Relaxed structures: Co(0001) on TiO2(100) (rutile structure)

The metal film is strained to fit the substrate, and the learned potential PET-MAD placed it. DFT then relaxed the substrate's upper half and the film's two nearest planes, with the rest of the film rigid.

The substrate's slab alone (48 O and 24 Ti atoms), relaxed in r2SCAN+rVV10:
72
Lattice="-4.5833 5.9037 0 -9.1667 -5.9037 0 0 0 27.1363" pbc="T T F"
O -7.551 -2.952 5.5
O -12.134 0 5.5
O -7.551 0 5.5
O -2.967 0 5.5
O -7.551 2.952 5.5
O -2.967 2.952 5.5
Ti -7.053 -4.427 6.474
Ti -11.637 -1.475 6.474
Ti -7.053 -1.476 6.474
Ti -2.47 -1.476 6.474
Ti -7.053 1.476 6.474
Ti -2.47 1.476 6.474
O -10.447 -2.952 7.274
O -5.864 -2.952 7.274
O -10.447 -0.001 7.274
O -5.864 -0.001 7.274
O -1.281 -0.001 7.274
O -5.864 2.951 7.274
O -8.244 -4.428 7.854
O -8.244 -1.476 7.854
O -3.661 -1.476 7.854
O -8.244 1.476 7.854
O -3.66 1.476 7.854
O -3.66 4.428 7.854
Ti -9.301 -2.951 8.718
Ti -4.718 -2.951 8.718
Ti -9.301 0.001 8.718
Ti -4.718 0.001 8.718
Ti -0.134 0.001 8.718
Ti -4.718 2.953 8.718
O -10.064 -4.428 9.639
O -10.064 -1.476 9.639
O -5.48 -1.476 9.639
O -10.064 1.476 9.639
O -5.48 1.476 9.639
O -5.48 4.428 9.639
O -7.781 -2.952 10.172
O -12.365 0 10.172
O -7.781 0 10.172
O -3.198 0 10.172
O -7.781 2.952 10.172
O -3.198 2.952 10.172
Ti -7.004 -4.428 11.079
Ti -11.587 -1.476 11.079
Ti -7.004 -1.476 11.079
Ti -2.421 -1.476 11.079
Ti -7.004 1.476 11.079
Ti -2.421 1.476 11.079
O -10.52 -2.952 11.932
O -5.937 -2.952 11.932
O -10.52 0 11.932
O -5.937 0 11.932
O -1.354 0 11.932
O -5.937 2.952 11.932
O -8.14 -4.428 12.531
O -8.14 -1.476 12.531
O -3.557 -1.476 12.531
O -8.14 1.476 12.531
O -3.557 1.476 12.531
O -3.557 4.428 12.531
Ti -9.337 -2.952 13.32
Ti -4.754 -2.952 13.32
Ti -9.337 0 13.32
Ti -4.754 0 13.32
Ti -0.171 0 13.32
Ti -4.754 2.952 13.32
O -9.841 -4.428 14.291
O -9.841 -1.476 14.291
O -5.258 -1.476 14.291
O -9.841 1.476 14.291
O -5.258 1.476 14.291
O -5.258 4.428 14.291

The strained film alone (60 Co atoms), relaxed in r2SCAN+rVV10:
60
Lattice="-4.5833 5.9037 0 -9.1667 -5.9037 0 0 0 27.1363" pbc="T T F"
Co -9.228 -4.058 16.587
Co -6.783 -3.664 16.586
Co -10.755 -2.09 16.587
Co -8.311 -1.697 16.587
Co -5.867 -1.303 16.586
Co -3.422 -0.909 16.587
Co -0.978 -0.516 16.587
Co -12.283 -0.122 16.587
Co -9.839 0.271 16.587
Co -7.394 0.665 16.586
Co -4.95 1.058 16.587
Co -2.505 1.452 16.586
Co -8.922 2.633 16.586
Co -6.478 3.026 16.587
Co -4.033 3.42 16.586
Co -9.046 -5.488 18.496
Co -10.574 -3.52 18.496
Co -8.13 -3.126 18.496
Co -5.685 -2.733 18.496
Co -12.102 -1.552 18.496
Co -9.657 -1.159 18.496
Co -7.213 -0.765 18.496
Co -4.769 -0.371 18.496
Co -2.324 0.022 18.496
Co -11.185 0.809 18.496
Co -8.741 1.203 18.496
Co -6.296 1.596 18.496
Co -3.852 1.99 18.496
Co -7.824 3.564 18.496
Co -5.38 3.958 18.496
Co -9.228 -4.057 20.524
Co -6.784 -3.664 20.524
Co -10.756 -2.09 20.524
Co -8.312 -1.696 20.524
Co -5.867 -1.302 20.524
Co -3.423 -0.909 20.524
Co -0.978 -0.515 20.524
Co -12.284 -0.122 20.524
Co -9.84 0.272 20.524
Co -7.395 0.665 20.524
Co -4.951 1.059 20.524
Co -2.506 1.453 20.524
Co -8.923 2.633 20.524
Co -6.478 3.027 20.524
Co -4.034 3.42 20.524
Co -9.025 -5.501 22.527
Co -10.552 -3.533 22.527
Co -8.108 -3.139 22.527
Co -5.664 -2.746 22.527
Co -12.08 -1.565 22.527
Co -9.636 -1.171 22.527
Co -7.191 -0.778 22.527
Co -4.747 -0.384 22.527
Co -2.302 0.009 22.527
Co -11.164 0.797 22.527
Co -8.719 1.19 22.527
Co -6.275 1.584 22.527
Co -3.83 1.977 22.527
Co -7.803 3.552 22.527
Co -5.358 3.945 22.527
